Relaxed structures from a DFT study of P substituting for Si at the (211) twin boundary in C11b MoSi2

They can include metastable forms and reference structures, such as a clean host or a free molecule. Learned potentials proposed many of the starting structures, and made any amorphous part.

A periodic cell (Mo54PSi107), relaxed in r2SCAN with the first 27 atoms held:
162
Lattice="9.3072 3.9741 0 -2.8638 7.9482 0 0 0 25.7905" pbc="T T T"
Si 2.416 1.408 0
Mo 4.375 2.888 0
Si -0.39 4.099 0
Si 6.769 4.099 0
Si 4.564 5.382 0
Mo -0.637 6.862 0
Mo 6.523 6.862 0
Si 1.757 8.073 0
Si 6.712 9.357 0
Si 1.405 5.664 1.226
Si 8.564 5.664 1.226
Si 3.553 9.638 1.226
Mo 1.447 3.079 1.564
Mo 3.594 7.053 1.564
Mo 5.742 11.027 1.564
Si 3.587 4.451 1.991
Si -1.425 8.425 1.991
Si 5.735 8.425 1.991
Si 3.587 4.451 23.8
Si -1.425 8.425 23.8
Si 5.735 8.425 23.8
Mo 1.447 3.079 24.226
Mo 3.594 7.053 24.226
Mo 5.742 11.027 24.226
Si 1.405 5.664 24.564
Si 8.564 5.664 24.564
Si 3.553 9.638 24.564
Si 3.614 1.919 2.445
Si -1.398 5.894 2.445
Si 5.762 5.894 2.444
Mo 5.72 3.321 2.944
Mo 0.707 7.294 2.944
Mo 7.867 7.295 2.945
Si 0.692 4.713 3.424
Si 7.852 4.713 3.424
Si 2.84 8.687 3.423
Si 0.724 2.184 3.847
Si 2.872 6.158 3.846
Si 5.02 10.132 3.846
Mo 2.865 3.579 4.33
Mo -2.147 7.553 4.33
Mo 5.013 7.553 4.33
Si 5.007 4.989 4.827
Si -0.006 8.963 4.83
Si 7.154 8.964 4.83
Si 5.02 2.45 5.251
Si 0.008 6.424 5.254
Si 7.168 6.425 5.254
Mo 2.151 7.817 5.749
Mo 0.003 3.844 5.753
Mo 7.163 3.844 5.751
Si -0.001 1.266 6.218
Si 2.147 5.239 6.214
Si 4.295 9.213 6.214
Si 2.15 2.705 6.681
Si 4.298 6.68 6.68
Si 6.446 10.654 6.682
Mo 4.295 4.101 7.141
Mo -0.72 8.073 7.145
Mo 6.443 8.076 7.146
Si -0.724 5.495 7.649
Si 6.438 5.495 7.642
Si 1.426 9.468 7.641
Si -0.71 2.959 8.074
Si 6.451 2.954 8.066
Si 1.438 6.929 8.066
Mo 1.432 4.367 8.564
Mo 8.594 4.369 8.567
Mo 3.581 8.338 8.56
Si 3.577 5.758 9.044
Si 1.427 1.788 9.05
Si 5.719 9.735 9.052
Si 3.608 3.228 9.469
Si -1.408 7.202 9.487
Si 5.751 7.205 9.474
Mo 5.742 4.622 9.947
Mo 0.728 8.604 9.938
Mo -1.428 4.628 9.966
Si 2.828 9.996 10.446
Si 0.69 6.021 10.451
Si 7.843 6.025 10.45
Si 0.717 3.492 10.909
Si 7.868 3.491 10.906
Si 2.847 7.458 10.896
Mo 0.708 0.884 11.335
Mo 2.866 4.856 11.322
Mo 4.978 8.83 11.328
Si 2.889 2.291 11.675
Si -2.175 6.252 11.702
Si 5.038 6.251 11.666
Si -0.28 2.572 12.895
Si 4.685 3.841 12.895
Mo 7.073 5.05 12.894
Mo -0.053 5.058 12.895
Si 1.918 6.511 12.895
P -0.372 7.797 12.894
Si 6.824 7.817 12.892
Mo 2.042 8.995 12.895
Si 4.004 10.504 12.895
Si 2.888 2.291 14.116
Si -2.175 6.25 14.088
Si 5.037 6.251 14.124
Mo 0.707 0.884 14.455
Mo 2.865 4.856 14.469
Mo 4.978 8.83 14.462
Si 0.717 3.492 14.881
Si 7.867 3.491 14.884
Si 2.846 7.458 14.894
Si 0.69 6.021 15.341
Si 7.843 6.025 15.34
Si 2.828 9.996 15.344
Mo -1.428 4.627 15.826
Mo 5.741 4.622 15.843
Mo 0.728 8.603 15.853
Si 3.608 3.228 16.322
Si -1.409 7.202 16.304
Si 5.751 7.205 16.316
Si 1.426 1.787 16.74
Si 3.577 5.758 16.746
Si 5.719 9.735 16.738
Mo 1.432 4.367 17.226
Mo 8.593 4.368 17.223
Mo 3.58 8.337 17.23
Si -0.71 2.958 17.716
Si 6.451 2.954 17.724
Si 1.438 6.929 17.724
Si -0.725 5.494 18.141
Si 6.438 5.495 18.148
Si 1.425 9.468 18.15
Mo 4.295 4.101 18.649
Mo -0.72 8.073 18.645
Mo 6.443 8.076 18.644
Si 2.15 2.705 19.11
Si 4.298 6.68 19.111
Si 6.446 10.654 19.108
Si -0.001 1.265 19.572
Si 2.147 5.239 19.576
Si 4.295 9.213 19.576
Mo 0.003 3.844 20.038
Mo 7.163 3.844 20.039
Mo 2.151 7.817 20.041
Si 5.02 2.45 20.539
Si 0.008 6.424 20.536
Si 7.169 6.425 20.536
Si 5.007 4.99 20.963
Si -0.006 8.963 20.961
Si 7.154 8.964 20.96
Mo 2.865 3.579 21.46
Mo -2.147 7.553 21.46
Mo 5.014 7.553 21.46
Si 0.724 2.184 21.943
Si 2.872 6.158 21.944
Si 5.02 10.132 21.945
Si 0.692 4.713 22.366
Si 7.852 4.713 22.366
Si 2.84 8.687 22.367
Mo 5.72 3.321 22.846
Mo 0.707 7.294 22.846
Mo 7.867 7.295 22.845
Si 3.614 1.919 23.345
Si -1.398 5.894 23.345
Si 5.762 5.894 23.346

A slab (Mo54PSi107), relaxed in r2SCAN with the first 27 atoms held:
162
Lattice="9.3072 3.9741 0 -2.8638 7.9482 0 0 0 37.88" pbc="T T F"
Si 3.594 4.459 16.245
Si -1.418 8.433 16.245
Si 5.742 8.433 16.245
Mo 1.453 3.088 16.674
Mo 3.601 7.062 16.674
Mo 5.749 11.036 16.674
Si 1.408 5.668 17.004
Si 8.568 5.668 17.004
Si 3.556 9.642 17.004
Si 2.414 1.414 18.241
Mo 4.373 2.893 18.238
Si -0.395 4.103 18.222
Si 6.764 4.103 18.222
Si 4.562 5.388 18.241
Mo -0.639 6.867 18.238
Mo 6.521 6.867 18.238
Si 1.752 8.077 18.222
Si 6.71 9.362 18.241
Si 1.387 5.667 19.472
Si 8.547 5.667 19.472
Si 3.535 9.641 19.472
Mo 1.431 3.083 19.799
Mo 3.579 7.056 19.799
Mo 5.727 11.031 19.799
Si 3.576 4.454 20.228
Si -1.435 8.428 20.228
Si 5.724 8.428 20.228
P 2.619 2.35 6.476
Si 4.799 6.33 6.493
Si 6.957 10.322 6.486
Mo 0.729 0.874 7
Mo 2.833 4.788 6.997
Mo 4.978 8.802 6.979
Si 0.685 3.482 7.411
Si 7.841 3.501 7.376
Si 2.808 7.464 7.376
Si 0.749 5.979 7.816
Si 7.907 5.976 7.825
Si 2.898 9.954 7.832
Mo -1.427 4.646 8.295
Mo 5.732 4.634 8.294
Mo 0.708 8.638 8.287
Si 3.598 3.214 8.698
Si -1.404 7.196 8.681
Si 5.753 7.196 8.668
Si 1.415 1.791 9.245
Si 3.579 5.774 9.202
Si 5.722 9.745 9.201
Mo 1.436 4.365 9.718
Mo 8.591 4.366 9.721
Mo 3.576 8.337 9.716
Si 6.447 2.966 10.15
Si -0.718 2.97 10.151
Si 1.435 6.938 10.154
Si -0.715 5.507 10.582
Si 6.442 5.507 10.58
Si 1.433 9.479 10.581
Mo 4.308 4.11 11.09
Mo -0.704 8.083 11.089
Mo 6.453 8.084 11.085
Si 2.164 2.714 11.565
Si 4.309 6.685 11.556
Si 6.456 10.659 11.557
Si 0.005 1.28 12.027
Si 2.157 5.254 12.027
Si 4.302 9.227 12.022
Mo 0.008 3.854 12.5
Mo 7.167 3.852 12.5
Mo 2.155 7.826 12.499
Si 5.029 2.457 12.981
Si 0.017 6.43 12.983
Si 7.175 6.432 12.98
Si 5.015 4.998 13.401
Si 0.003 8.971 13.402
Si 7.161 8.971 13.399
Mo 2.876 3.588 13.91
Mo -2.136 7.562 13.908
Mo 5.023 7.563 13.908
Si 0.732 2.193 14.39
Si 2.881 6.168 14.39
Si 5.028 10.141 14.389
Si 0.699 4.723 14.808
Si 7.858 4.723 14.808
Si 2.847 8.697 14.808
Mo 5.726 3.331 15.301
Mo 0.714 7.305 15.301
Mo 7.874 7.305 15.3
Si 3.62 1.927 15.79
Si -1.392 5.901 15.789
Si 5.767 5.902 15.789
Si 3.602 1.924 20.686
Si -1.409 5.898 20.686
Si 5.75 5.898 20.686
Mo 5.708 3.325 21.182
Mo 0.696 7.299 21.182
Mo 7.855 7.299 21.182
Si 0.68 4.717 21.666
Si 7.839 4.717 21.666
Si 2.828 8.691 21.666
Si 0.713 2.186 22.085
Si 2.861 6.16 22.085
Si 5.009 10.135 22.085
Mo 2.853 3.582 22.562
Mo -2.159 7.556 22.562
Mo 5.001 7.556 22.562
Si 4.992 4.995 23.071
Si -0.019 8.97 23.071
Si 7.14 8.97 23.071
Si 5.01 2.454 23.489
Si -0.002 6.428 23.489
Si 7.157 6.428 23.489
Mo -0.009 3.849 23.986
Mo 7.151 3.849 23.986
Mo 2.139 7.823 23.986
Si -0.012 1.271 24.459
Si 2.136 5.245 24.459
Si 4.284 9.219 24.459
Si 2.135 2.708 24.926
Si 4.283 6.682 24.926
Si 6.431 10.656 24.926
Mo 4.281 4.105 25.374
Mo -0.731 8.079 25.374
Mo 6.428 8.079 25.374
Si -0.726 5.505 25.855
Si 6.433 5.505 25.855
Si 1.422 9.479 25.855
Si -0.725 2.961 26.327
Si 6.434 2.961 26.327
Si 1.423 6.935 26.327
Mo 1.423 4.361 26.794
Mo 8.583 4.361 26.794
Mo 3.571 8.335 26.794
Si 1.41 1.785 27.301
Si 3.558 5.759 27.301
Si 5.706 9.733 27.301
Si 3.563 3.219 27.733
Si -1.449 7.193 27.733
Si 5.711 7.193 27.733
Mo -1.454 4.618 28.16
Mo 5.706 4.618 28.16
Mo 0.694 8.592 28.16
Si 0.687 6.025 28.677
Si 7.846 6.025 28.677
Si 2.835 9.999 28.677
Si 0.721 3.473 29.202
Si 7.88 3.473 29.202
Si 2.869 7.447 29.202
Mo 0.697 0.915 29.583
Mo 2.845 4.889 29.583
Mo 4.992 8.863 29.583
Si 2.868 2.255 30.056
Si -2.144 6.229 30.056
Si 5.016 6.229 30.056
Si 4.951 3.745 30.5
Si -0.06 7.719 30.5
Si 7.099 7.719 30.5
Mo -0.049 5.079 30.895
Mo 7.11 5.079 30.895
Mo 2.099 9.053 30.895
Si -0.203 2.611 31.381
Si 1.945 6.585 31.381
Si 4.093 10.559 31.381

A slab (Mo54PSi107), relaxed in r2SCAN with the first 27 atoms held:
162
Lattice="9.3072 3.9741 0 -2.8638 7.9482 0 0 0 37.88" pbc="T T F"
Si 3.594 4.459 16.245
Si -1.418 8.433 16.245
Si 5.742 8.433 16.245
Mo 1.453 3.088 16.674
Mo 3.601 7.062 16.674
Mo 5.749 11.036 16.674
Si 1.408 5.668 17.004
Si 8.568 5.668 17.004
Si 3.556 9.642 17.004
Si 2.414 1.414 18.241
Mo 4.373 2.893 18.238
Si -0.395 4.103 18.222
Si 6.764 4.103 18.222
Si 4.562 5.388 18.241
Mo -0.639 6.867 18.238
Mo 6.521 6.867 18.238
Si 1.752 8.077 18.222
Si 6.71 9.362 18.241
Si 1.387 5.667 19.472
Si 8.547 5.667 19.472
Si 3.535 9.641 19.472
Mo 1.431 3.083 19.799
Mo 3.579 7.056 19.799
Mo 5.727 11.031 19.799
Si 3.576 4.454 20.228
Si -1.435 8.428 20.228
Si 5.724 8.428 20.228
Si 2.681 2.359 6.5
Si 4.829 6.333 6.5
Si 6.977 10.307 6.5
Mo 0.689 0.853 6.986
Mo 2.837 4.827 6.986
Mo 4.984 8.801 6.986
Si 0.677 3.493 7.382
Si 7.836 3.493 7.382
Si 2.825 7.467 7.382
Si 0.742 5.977 7.827
Si 7.901 5.977 7.827
Si 2.89 9.951 7.827
Mo -1.43 4.636 8.3
Mo 5.729 4.636 8.3
Mo 0.718 8.61 8.3
Si 3.605 3.221 8.678
Si -1.406 7.195 8.678
Si 5.753 7.195 8.678
Si 1.425 1.799 9.207
Si 3.572 5.773 9.207
Si 5.72 9.747 9.207
Mo 1.432 4.366 9.721
Mo 8.592 4.366 9.721
Mo 3.58 8.34 9.721
Si -0.712 2.966 10.15
Si 6.447 2.966 10.15
Si 1.436 6.94 10.15
Si -0.715 5.508 10.584
Si 6.445 5.508 10.584
Si 1.433 9.482 10.584
Mo 4.307 4.11 11.09
Mo -0.705 8.084 11.09
Mo 6.455 8.084 11.09
Si 2.161 2.711 11.556
Si 4.309 6.685 11.556
Si 6.456 10.659 11.556
Si 0.007 1.279 12.024
Si 2.155 5.253 12.024
Si 4.303 9.228 12.024
Mo 0.007 3.852 12.501
Mo 7.167 3.852 12.501
Mo 2.155 7.826 12.501
Si 5.029 2.457 12.981
Si 0.017 6.431 12.981
Si 7.177 6.431 12.981
Si 5.014 4.998 13.399
Si 0.002 8.972 13.399
Si 7.162 8.972 13.399
Mo 2.875 3.588 13.91
Mo -2.136 7.562 13.909
Mo 5.023 7.562 13.909
Si 0.732 2.193 14.389
Si 2.88 6.167 14.389
Si 5.028 10.141 14.389
Si 0.699 4.724 14.807
Si 7.859 4.723 14.807
Si 2.847 8.698 14.807
Mo 5.726 3.331 15.302
Mo 0.714 7.305 15.302
Mo 7.874 7.305 15.302
Si 3.619 1.927 15.787
Si -1.392 5.901 15.787
Si 5.767 5.901 15.787
Si 3.603 1.924 20.683
Si -1.409 5.898 20.684
Si 5.751 5.898 20.683
Mo 5.708 3.325 21.184
Mo 0.696 7.299 21.184
Mo 7.855 7.299 21.184
Si 0.679 4.716 21.665
Si 7.839 4.717 21.666
Si 2.827 8.69 21.665
Si 0.713 2.186 22.084
Si 2.861 6.16 22.083
Si 5.009 10.135 22.083
Mo 2.852 3.582 22.563
Mo -2.159 7.556 22.565
Mo 5 7.557 22.563
Si 4.992 4.995 23.068
Si -0.02 8.969 23.069
Si 7.14 8.969 23.07
Si 5.01 2.455 23.488
Si -0.002 6.428 23.489
Si 7.157 6.428 23.489
Mo -0.01 3.848 23.988
Mo 7.152 3.85 23.99
Mo 2.138 7.823 23.988
Si -0.011 1.27 24.461
Si 2.135 5.244 24.459
Si 4.284 9.219 24.456
Si 2.134 2.707 24.924
Si 4.283 6.683 24.923
Si 6.43 10.656 24.926
Mo 4.281 4.105 25.374
Mo -0.728 8.08 25.379
Mo 6.428 8.079 25.376
Si 1.425 9.479 25.848
Si -0.727 5.503 25.852
Si 6.433 5.505 25.855
Si -0.726 2.959 26.327
Si 6.435 2.963 26.327
Si 1.422 6.939 26.326
Mo 1.422 4.355 26.794
Mo 8.585 4.362 26.808
Mo 3.566 8.336 26.791
Si 1.409 1.782 27.312
Si 3.56 5.76 27.292
Si 5.7 9.73 27.303
Si 3.568 3.223 27.717
Si -1.455 7.189 27.721
Si 5.712 7.192 27.731
Mo -1.451 4.616 28.159
Mo 5.706 4.619 28.161
Mo 0.682 8.581 28.188
Si 0.685 6.018 28.656
Si 7.851 6.024 28.688
Si 2.839 10.003 28.682
Si 0.712 3.485 29.213
Si 7.877 3.478 29.212
Si 2.876 7.447 29.186
Mo 0.744 0.904 29.611
Mo 2.844 4.906 29.566
Mo 4.981 8.862 29.578
Si 2.88 2.323 30.019
Si -2.181 6.208 30.043
Si 5.017 6.236 30.058
Si 4.95 3.762 30.51
P -0.016 7.736 30.49
Si 7.091 7.721 30.511
Mo -0.063 5.12 30.883
Mo 7.115 5.082 30.902
Mo 2.064 9.039 30.873
Si -0.215 2.64 31.399
Si 1.997 6.557 31.388
Si 4.061 10.557 31.402

A slab (Mo54PSi107), relaxed in r2SCAN with the first 27 atoms held:
162
Lattice="9.3072 3.9741 0 -2.8638 7.9482 0 0 0 37.88" pbc="T T F"
Si 3.594 4.459 16.245
Si -1.418 8.433 16.245
Si 5.742 8.433 16.245
Mo 1.453 3.088 16.674
Mo 3.601 7.062 16.674
Mo 5.749 11.036 16.674
Si 1.408 5.668 17.004
Si 8.568 5.668 17.004
Si 3.556 9.642 17.004
Si 2.414 1.414 18.241
Mo 4.373 2.893 18.238
Si -0.395 4.103 18.222
Si 6.764 4.103 18.222
Si 4.562 5.388 18.241
Mo -0.639 6.867 18.238
Mo 6.521 6.867 18.238
Si 1.752 8.077 18.222
Si 6.71 9.362 18.241
Si 1.387 5.667 19.472
Si 8.547 5.667 19.472
Si 3.535 9.641 19.472
Mo 1.431 3.083 19.799
Mo 3.579 7.056 19.799
Mo 5.727 11.031 19.799
Si 3.576 4.454 20.228
Si -1.435 8.428 20.228
Si 5.724 8.428 20.228
Si 2.681 2.357 6.5
Si 4.829 6.331 6.5
Si 6.976 10.305 6.5
Mo 0.688 0.851 6.987
Mo 2.836 4.825 6.987
Mo 4.984 8.799 6.987
Si 0.676 3.491 7.382
Si 7.836 3.491 7.382
Si 2.824 7.465 7.382
Si 0.741 5.975 7.827
Si 7.901 5.975 7.827
Si 2.889 9.949 7.827
Mo -1.43 4.634 8.3
Mo 5.729 4.634 8.3
Mo 0.717 8.608 8.3
Si 3.605 3.219 8.678
Si -1.407 7.193 8.678
Si 5.753 7.193 8.678
Si 1.424 1.797 9.207
Si 3.572 5.771 9.207
Si 5.72 9.745 9.207
Mo 1.432 4.365 9.721
Mo 8.591 4.365 9.721
Mo 3.58 8.339 9.721
Si -0.712 2.965 10.15
Si 6.447 2.965 10.15
Si 1.435 6.939 10.15
Si -0.715 5.507 10.584
Si 6.445 5.507 10.584
Si 1.433 9.481 10.584
Mo 4.307 4.109 11.09
Mo -0.705 8.083 11.09
Mo 6.454 8.083 11.09
Si 2.161 2.71 11.557
Si 4.309 6.684 11.557
Si 6.456 10.658 11.557
Si 0.007 1.278 12.024
Si 2.155 5.252 12.024
Si 4.303 9.226 12.024
Mo 0.007 3.851 12.501
Mo 7.167 3.851 12.501
Mo 2.155 7.825 12.501
Si 5.029 2.456 12.981
Si 0.017 6.43 12.981
Si 7.177 6.43 12.981
Si 5.014 4.997 13.399
Si 0.002 8.971 13.399
Si 7.162 8.972 13.399
Mo 2.875 3.587 13.91
Mo -2.136 7.561 13.91
Mo 5.023 7.561 13.91
Si 0.732 2.192 14.389
Si 2.88 6.166 14.389
Si 5.028 10.14 14.389
Si 0.699 4.723 14.807
Si 7.858 4.723 14.807
Si 2.847 8.697 14.807
Mo 5.726 3.33 15.302
Mo 0.714 7.304 15.302
Mo 7.873 7.304 15.302
Si 3.619 1.927 15.787
Si -1.392 5.901 15.787
Si 5.767 5.901 15.787
Si 3.603 1.923 20.683
Si -1.409 5.897 20.684
Si 5.75 5.897 20.683
Mo 5.707 3.325 21.184
Mo 0.696 7.298 21.184
Mo 7.855 7.299 21.185
Si 0.679 4.715 21.665
Si 7.839 4.715 21.665
Si 2.828 8.69 21.665
Si 0.713 2.185 22.083
Si 2.861 6.16 22.084
Si 5.009 10.133 22.084
Mo 2.852 3.58 22.563
Mo -2.159 7.555 22.565
Mo 5 7.555 22.564
Si 4.993 4.994 23.069
Si -0.019 8.967 23.069
Si 7.139 8.967 23.07
Si 5.01 2.453 23.489
Si -0.002 6.426 23.487
Si 7.157 6.427 23.489
Mo -0.007 3.847 23.99
Mo 7.151 3.847 23.989
Mo 2.138 7.821 23.989
Si -0.012 1.267 24.457
Si 2.138 5.242 24.456
Si 4.283 9.215 24.46
Si 2.138 2.706 24.92
Si 4.283 6.679 24.926
Si 6.43 10.654 24.926
Mo 4.281 4.104 25.373
Mo -0.728 8.075 25.377
Mo 6.428 8.077 25.376
Si -0.729 5.503 25.854
Si 6.432 5.503 25.854
Si 1.422 9.474 25.856
Si -0.729 2.959 26.323
Si 6.434 2.959 26.324
Si 1.426 6.929 26.32
Mo 1.426 4.356 26.801
Mo 8.584 4.358 26.802
Mo 3.564 8.329 26.799
Si 1.406 1.78 27.279
Si 3.559 5.755 27.309
Si 5.698 9.727 27.304
Si 3.575 3.218 27.718
Si -1.451 7.19 27.734
Si 5.71 7.19 27.734
Mo -1.455 4.618 28.16
Mo 5.707 4.616 28.159
Mo 0.682 8.607 28.179
Si 0.693 6.018 28.671
Si 7.847 6.015 28.678
Si 2.851 10 28.674
Si 0.67 3.48 29.166
Si 7.886 3.465 29.21
Si 2.866 7.444 29.221
Mo 0.736 0.935 29.581
Mo 2.848 4.864 29.592
Mo 4.994 8.86 29.588
P 2.856 2.217 30.016
Si -2.146 6.214 30.067
Si 5.024 6.228 30.061
Si 4.983 3.773 30.513
Si -0.071 7.645 30.499
Si 7.104 7.708 30.508
Mo -0.039 5.059 30.889
Mo 7.133 5.069 30.896
Mo 2.026 9.078 30.869
Si -0.215 2.605 31.406
Si 1.942 6.582 31.401
Si 4.07 10.539 31.403
